Relaxed structures: P63/mmc MoTe2(0001) on F-43m ZnTe(100)

10 cells of MoTe2(0001) on 6 of ZnTe(100), with [1-100] along [001]; the film is strained by +3.0% and −0.9% in the plane and −0.7% along its normal. The learned potential PET-MAD placed the film on the substrate, for up to three pairs of terminations. DFT then relaxed up to 6 Å on each side of the interface, with the rest of the substrate held and the rest of the film rigid, and the same atoms of each slab alone.

The interface (40 Mo, 116 Te and 36 Zn atoms), relaxed in r2SCAN+rVV10:
192
Lattice="4.303 4.303 0 -12.909 12.909 0 0 0 57.6" pbc="T T F"
Zn -0.003 0.005 7.03
Zn -4.306 4.308 7.03
Zn -8.609 8.611 7.03
Te 0.002 2.439 7.078
Te 0.004 6.177 7.074
Te -4.301 6.742 7.078
Te -4.299 10.48 7.074
Te -8.604 11.045 7.078
Te -8.602 14.783 7.074
Zn -2.15 2.154 8.669
Zn -6.453 6.457 8.669
Zn -2.148 6.455 8.667
Zn -10.756 10.76 8.669
Zn -6.45 10.758 8.667
Zn -10.754 15.061 8.667
Te -2.165 4.304 10.204
Te 2.165 4.303 10.204
Te -6.468 8.607 10.204
Te -2.138 8.606 10.204
Te -10.771 12.911 10.204
Te -6.441 12.909 10.204
Zn 0 0 11.729
Zn -4.303 4.303 11.729
Zn 0 4.303 11.729
Zn -8.606 8.606 11.729
Zn -4.303 8.606 11.729
Zn -8.606 12.909 11.729
Te 0 2.151 13.25
Te -4.303 6.455 13.25
Te 0 6.455 13.25
Te -8.606 10.758 13.25
Te -4.303 10.758 13.25
Te -8.606 15.06 13.25
Zn -2.151 2.151 14.772
Zn 2.151 2.151 14.772
Zn -6.455 6.454 14.772
Zn -2.151 6.454 14.772
Zn -10.758 10.758 14.772
Zn -6.455 10.757 14.772
Te -2.151 4.303 16.293
Te 2.152 4.303 16.293
Te -6.455 8.606 16.293
Te -2.151 8.606 16.293
Te -10.758 12.909 16.293
Te -6.455 12.909 16.293
Zn 0 0 17.814
Zn -4.303 4.303 17.814
Zn 0 4.303 17.814
Zn -8.606 8.606 17.814
Zn -4.303 8.606 17.814
Zn -8.606 12.909 17.814
Te -0.022 2.161 19.32
Te -4.304 6.462 19.333
Te -0.003 6.451 19.332
Te -4.291 10.745 19.319
Te -8.6 10.777 19.321
Te -8.626 15.043 19.326
Zn 2.111 2.151 20.845
Zn -6.432 10.758 20.836
Zn -6.462 15.064 20.826
Zn -2.163 2.167 20.869
Zn -2.151 6.464 20.86
Zn -2.146 10.74 20.861
Te -2.377 4.329 22.427
Te 2.403 4.293 22.389
Te -6.739 8.61 22.382
Te -1.935 8.597 22.447
Te -11.048 12.891 22.418
Te -6.164 12.927 22.401
Zn -8.604 12.897 22.604
Zn -4.349 8.685 23.01
Zn 0.02 4.264 23.078
Te -4.009 12.603 25.948
Te -0.535 0.561 25.962
Te 0.289 4.003 25.986
Te -5.693 5.738 25.967
Te -2.269 6.583 25.955
Te 1.152 7.431 25.959
Te -4.82 9.168 25.975
Te -7.458 11.739 25.953
Te -10.003 14.342 25.963
Te -6.582 15.184 25.951
Mo 0.904 1.997 27.743
Mo -1.713 4.591 27.738
Mo 1.769 5.453 27.739
Mo -0.828 8.03 27.744
Mo -6.859 9.745 27.72
Mo -3.388 10.63 27.743
Mo -9.441 12.332 27.736
Mo -5.995 13.188 27.732
Mo -8.566 15.783 27.748
Mo -4.247 7.166 27.75
Te -0.546 0.562 29.528
Te -3.138 3.137 29.524
Te 0.304 4.003 29.507
Te -5.707 5.728 29.528
Te -2.268 6.582 29.531
Te -8.299 8.313 29.516
Te -4.854 9.176 29.506
Te -10.876 10.88 29.52
Te -7.441 11.738 29.507
Te -10.013 14.327 29.523
Te 0.916 2.011 33.004
Te -1.666 4.593 33.004
Te 1.776 5.454 33.004
Te -4.248 7.175 33.004
Te -0.806 8.036 33.004
Te -6.83 9.757 33.004
Te -3.387 10.617 33.004
Te -9.412 12.339 33.004
Te -5.969 13.199 33.004
Te -8.551 15.781 33.004
Mo -0.529 0.565 34.788
Mo -3.111 3.147 34.788
Mo 0.332 4.008 34.788
Mo -5.692 5.729 34.788
Mo -2.25 6.59 34.788
Mo -8.274 8.311 34.788
Mo -4.832 9.171 34.788
Mo -10.856 10.893 34.788
Mo -7.414 11.753 34.788
Mo -9.995 14.335 34.788
Te 0.914 2.01 36.573
Te -1.667 4.592 36.573
Te 1.775 5.453 36.573
Te -4.249 7.174 36.573
Te -0.807 8.034 36.573
Te -6.831 9.756 36.573
Te -3.389 10.616 36.573
Te -9.413 12.337 36.573
Te -5.97 13.198 36.573
Te -8.552 15.78 36.573
Te -0.534 0.562 40.074
Te -3.116 3.144 40.074
Te 0.326 4.005 40.074
Te -5.698 5.726 40.074
Te -2.256 6.586 40.074
Te -8.28 8.307 40.074
Te -4.837 9.168 40.074
Te -10.861 10.889 40.074
Te -7.419 11.75 40.074
Te -10.001 14.332 40.074
Mo 0.909 2.008 41.858
Mo -1.672 4.59 41.858
Mo 1.77 5.451 41.858
Mo -4.254 7.172 41.858
Mo -0.812 8.033 41.858
Mo -6.836 9.754 41.858
Mo -3.393 10.614 41.858
Mo -9.418 12.335 41.858
Mo -5.975 13.196 41.858
Mo -8.557 15.778 41.858
Te -0.533 0.561 43.64
Te -3.115 3.143 43.64
Te 0.328 4.003 43.64
Te -5.697 5.725 43.64
Te -2.254 6.585 43.64
Te -8.278 8.306 43.64
Te -4.836 9.167 43.64
Te -10.86 10.888 43.64
Te -7.418 11.749 43.64
Te -10 14.331 43.64
Te 0.931 2.026 47.047
Te -1.651 4.608 47.047
Te 1.792 5.469 47.047
Te -4.232 7.19 47.047
Te -0.79 8.051 47.047
Te -6.814 9.772 47.047
Te -3.372 10.632 47.047
Te -9.396 12.354 47.047
Te -5.954 13.214 47.047
Te -8.535 15.796 47.047
Mo -0.513 0.583 48.826
Mo -3.095 3.165 48.826
Mo 0.347 4.025 48.826
Mo -5.677 5.747 48.826
Mo -2.235 6.607 48.826
Mo -8.259 8.328 48.826
Mo -4.816 9.189 48.826
Mo -10.84 10.91 48.826
Mo -7.398 11.771 48.826
Mo -9.98 14.353 48.826
Te 0.934 2.027 50.605
Te -1.648 4.609 50.605
Te 1.794 5.47 50.605
Te -4.23 7.191 50.605
Te -0.788 8.051 50.605
Te -6.812 9.773 50.605
Te -3.369 10.633 50.605
Te -9.394 12.354 50.605
Te -5.951 13.215 50.605
Te -8.533 15.797 50.605

The strained slab of P63/mmc MoTe2(0001) alone (40 Mo and 80 Te atoms), relaxed in r2SCAN+rVV10:
120
Lattice="4.303 4.303 0 -12.909 12.909 0 0 0 38.4" pbc="T T F"
Te -0.564 0.569 6.886
Te -3.147 3.151 6.887
Te 0.295 4.011 6.887
Te -5.729 5.732 6.886
Te -2.287 6.593 6.887
Te -8.31 8.314 6.886
Te -4.869 9.175 6.886
Te -10.891 10.896 6.887
Te -7.449 11.756 6.886
Te -10.03 14.338 6.887
Mo 0.878 2.017 8.664
Mo -1.704 4.599 8.664
Mo 1.738 5.46 8.664
Mo -4.287 7.18 8.665
Mo -0.844 8.041 8.665
Mo -6.869 9.762 8.665
Mo -3.427 10.622 8.664
Mo -9.449 12.343 8.664
Mo -6.007 13.204 8.664
Mo -8.589 15.786 8.664
Te -0.566 0.571 10.446
Te -3.148 3.152 10.446
Te 0.294 4.012 10.445
Te -5.731 5.734 10.446
Te -2.289 6.594 10.446
Te -8.312 8.315 10.446
Te -4.87 9.176 10.446
Te -10.893 10.897 10.446
Te -7.45 11.758 10.446
Te -10.033 14.339 10.446
Te 0.912 2.055 13.913
Te -1.67 4.637 13.913
Te 1.772 5.498 13.913
Te -4.252 7.219 13.913
Te -0.81 8.08 13.913
Te -6.834 9.801 13.913
Te -3.391 10.662 13.913
Te -9.416 12.383 13.913
Te -5.973 13.243 13.913
Te -8.555 15.825 13.913
Mo -0.533 0.609 15.697
Mo -3.115 3.191 15.697
Mo 0.328 4.052 15.697
Mo -5.696 5.773 15.697
Mo -2.254 6.634 15.697
Mo -8.278 8.355 15.697
Mo -4.836 9.215 15.697
Mo -10.86 10.937 15.697
Mo -7.418 11.797 15.697
Mo -9.999 14.379 15.697
Te 0.911 2.054 17.482
Te -1.671 4.636 17.482
Te 1.771 5.497 17.482
Te -4.253 7.218 17.482
Te -0.811 8.078 17.482
Te -6.835 9.8 17.482
Te -3.392 10.66 17.482
Te -9.417 12.381 17.482
Te -5.974 13.242 17.482
Te -8.556 15.824 17.482
Te -0.538 0.606 20.983
Te -3.12 3.188 20.983
Te 0.322 4.048 20.983
Te -5.702 5.77 20.983
Te -2.26 6.63 20.983
Te -8.284 8.351 20.983
Te -4.841 9.212 20.983
Te -10.865 10.933 20.983
Te -7.423 11.794 20.983
Te -10.005 14.376 20.983
Mo 0.906 2.052 22.767
Mo -1.676 4.634 22.767
Mo 1.766 5.495 22.767
Mo -4.258 7.216 22.767
Mo -0.816 8.076 22.767
Mo -6.84 9.798 22.767
Mo -3.397 10.658 22.767
Mo -9.422 12.379 22.767
Mo -5.979 13.24 22.767
Mo -8.561 15.822 22.767
Te -0.537 0.605 24.549
Te -3.119 3.187 24.549
Te 0.324 4.047 24.549
Te -5.7 5.769 24.549
Te -2.258 6.629 24.549
Te -8.282 8.35 24.549
Te -4.84 9.211 24.549
Te -10.864 10.932 24.549
Te -7.422 11.793 24.549
Te -10.003 14.374 24.549
Te 0.927 2.07 27.956
Te -1.655 4.652 27.956
Te 1.788 5.513 27.956
Te -4.236 7.234 27.956
Te -0.794 8.095 27.956
Te -6.818 9.816 27.956
Te -3.376 10.676 27.956
Te -9.4 12.398 27.956
Te -5.958 13.258 27.956
Te -8.539 15.84 27.956
Mo -0.517 0.627 29.735
Mo -3.099 3.209 29.735
Mo 0.343 4.069 29.735
Mo -5.681 5.791 29.735
Mo -2.238 6.651 29.735
Mo -8.263 8.372 29.735
Mo -4.82 9.233 29.735
Mo -10.844 10.954 29.735
Mo -7.402 11.815 29.735
Mo -9.984 14.397 29.735
Te 0.93 2.071 31.514
Te -1.652 4.653 31.514
Te 1.79 5.513 31.514
Te -4.234 7.235 31.514
Te -0.792 8.095 31.514
Te -6.816 9.816 31.514
Te -3.373 10.677 31.514
Te -9.398 12.398 31.514
Te -5.955 13.259 31.514
Te -8.537 15.841 31.514

The interface (40 Mo, 116 Te and 36 Zn atoms), relaxed in r2SCAN+rVV10:
192
Lattice="4.303 4.303 0 -12.909 12.909 0 0 0 60.48" pbc="T T F"
Te 0.005 6.438 6.827
Te -4.298 10.741 6.827
Te -8.601 15.044 6.827
Zn -1.569 6.461 8.753
Zn 1.576 6.464 8.758
Zn -5.872 10.764 8.753
Zn -2.727 10.767 8.758
Zn -10.175 15.067 8.753
Zn -7.03 15.07 8.758
Te -2.152 4.312 10.149
Te 2.153 4.307 10.147
Te -6.455 8.615 10.149
Te -2.15 8.61 10.147
Te -10.758 12.918 10.149
Te -6.453 12.913 10.147
Zn 0 0.021 11.688
Zn -4.303 4.324 11.688
Zn 0.001 4.281 11.685
Zn -8.606 8.627 11.688
Zn -4.302 8.584 11.685
Zn -8.605 12.887 11.685
Te 0 2.151 13.199
Te -4.303 6.455 13.199
Te 0 6.455 13.199
Te -8.606 10.758 13.199
Te -4.303 10.758 13.199
Te -8.606 15.06 13.199
Zn -2.151 2.151 14.721
Zn 2.151 2.151 14.721
Zn -6.455 6.454 14.721
Zn -2.151 6.454 14.721
Zn -10.758 10.758 14.721
Zn -6.455 10.757 14.721
Te -2.151 4.303 16.242
Te 2.152 4.303 16.242
Te -6.455 8.606 16.242
Te -2.151 8.606 16.242
Te -10.758 12.909 16.242
Te -6.455 12.909 16.242
Zn 0 0 17.763
Zn -4.303 4.303 17.763
Zn 0 4.303 17.763
Zn -8.606 8.606 17.763
Zn -4.303 8.606 17.763
Zn -8.606 12.909 17.763
Te 0 2.151 19.285
Te -4.303 6.455 19.285
Te 0 6.455 19.285
Te -8.606 10.758 19.285
Te -4.303 10.758 19.285
Te -8.606 15.06 19.285
Zn -2.13 6.448 20.801
Zn 2.13 6.458 20.799
Zn -6.433 10.757 20.799
Zn -2.173 10.762 20.8
Zn -10.739 15.063 20.79
Zn -6.473 15.063 20.788
Te -2.154 4.3 22.342
Te 2.14 4.3 22.323
Te -6.453 8.61 22.339
Te -2.151 8.606 22.327
Te -10.755 12.91 22.31
Te -6.436 12.919 22.319
Zn -0.003 0.552 23.704
Zn -0.002 3.695 23.731
Zn -4.313 4.884 23.738
Zn -4.296 8.027 23.736
Zn -8.6 9.217 23.734
Zn -8.594 12.361 23.697
Te 0.037 2.104 25.642
Te -8.627 10.814 25.639
Te -4.295 6.457 25.667
Te -1.1 5.583 29.031
Te -7.129 7.308 29.037
Te -6.258 10.746 29.043
Te -12.291 12.47 29.032
Te -8.848 13.329 29.029
Te -1.972 2.145 29.053
Te 1.488 3.016 29.057
Te -4.546 4.711 29.052
Te -3.685 8.177 29.052
Te -9.715 9.87 29.067
Mo -0.519 3.595 30.821
Mo 2.938 4.458 30.827
Mo -3.093 6.169 30.813
Mo 0.34 7.024 30.83
Mo -5.685 8.751 30.824
Mo -2.234 9.622 30.823
Mo -8.256 11.336 30.814
Mo -4.812 12.183 30.833
Mo -10.84 13.911 30.813
Mo -7.41 14.779 30.82
Te -1.961 2.145 32.607
Te 1.483 3.002 32.595
Te -4.543 4.726 32.6
Te -1.108 5.582 32.605
Te -7.122 7.304 32.611
Te -3.682 8.165 32.596
Te -9.71 9.889 32.597
Te -6.271 10.744 32.605
Te -12.284 12.471 32.602
Te -8.849 13.327 32.596
Te -0.506 3.595 36.087
Te 2.937 4.455 36.087
Te -3.088 6.177 36.087
Te 0.355 7.037 36.087
Te -5.67 8.758 36.087
Te -2.227 9.619 36.087
Te -8.251 11.34 36.087
Te -4.809 12.201 36.087
Te -10.833 13.922 36.087
Te -7.391 14.783 36.087
Mo -1.95 2.149 37.871
Mo 1.492 3.009 37.871
Mo -4.532 4.731 37.871
Mo -1.09 5.591 37.871
Mo -7.114 7.312 37.871
Mo -3.671 8.173 37.871
Mo -9.696 9.894 37.871
Mo -6.253 10.755 37.871
Mo -12.277 12.476 37.871
Mo -8.835 13.336 37.871
Te -0.507 3.594 39.656
Te 2.935 4.454 39.656
Te -3.089 6.175 39.656
Te 0.354 7.036 39.656
Te -5.671 8.757 39.656
Te -2.228 9.618 39.656
Te -8.252 11.339 39.656
Te -4.81 12.199 39.656
Te -10.834 13.921 39.656
Te -7.392 14.781 39.656
Te -1.956 2.145 43.157
Te 1.487 3.006 43.157
Te -4.538 4.727 43.157
Te -1.095 5.588 43.157
Te -7.119 7.309 43.157
Te -3.677 8.169 43.157
Te -9.701 9.891 43.157
Te -6.259 10.751 43.157
Te -12.283 12.473 43.157
Te -8.841 13.333 43.157
Mo -0.512 3.591 44.941
Mo 2.931 4.452 44.941
Mo -3.094 6.173 44.941
Mo 0.349 7.034 44.941
Mo -5.675 8.755 44.941
Mo -2.233 9.616 44.941
Mo -8.257 11.337 44.941
Mo -4.815 12.197 44.941
Mo -10.839 13.919 44.941
Mo -7.397 14.779 44.941
Te -1.954 2.144 46.724
Te 1.488 3.005 46.724
Te -4.536 4.726 46.724
Te -1.094 5.587 46.724
Te -7.118 7.308 46.724
Te -3.676 8.168 46.724
Te -9.7 9.89 46.724
Te -6.257 10.75 46.724
Te -12.281 12.471 46.724
Te -8.839 13.332 46.724
Te -0.49 3.61 50.131
Te 2.952 4.47 50.131
Te -3.072 6.192 50.131
Te 0.37 7.052 50.131
Te -5.654 8.773 50.131
Te -2.211 9.634 50.131
Te -8.236 11.355 50.131
Te -4.793 12.216 50.131
Te -10.817 13.937 50.131
Te -7.375 14.797 50.131
Mo -1.935 2.166 51.91
Mo 1.508 3.027 51.91
Mo -4.516 4.748 51.91
Mo -1.074 5.609 51.91
Mo -7.098 7.33 51.91
Mo -3.656 8.191 51.91
Mo -9.68 9.912 51.91
Mo -6.238 10.772 51.91
Mo -12.262 12.493 51.91
Mo -8.819 13.354 51.91
Te -0.488 3.61 53.689
Te 2.954 4.471 53.689
Te -3.07 6.192 53.689
Te 0.373 7.053 53.689
Te -5.652 8.774 53.689
Te -2.209 9.634 53.689
Te -8.233 11.356 53.689
Te -4.791 12.216 53.689
Te -10.815 13.938 53.689
Te -7.373 14.798 53.689
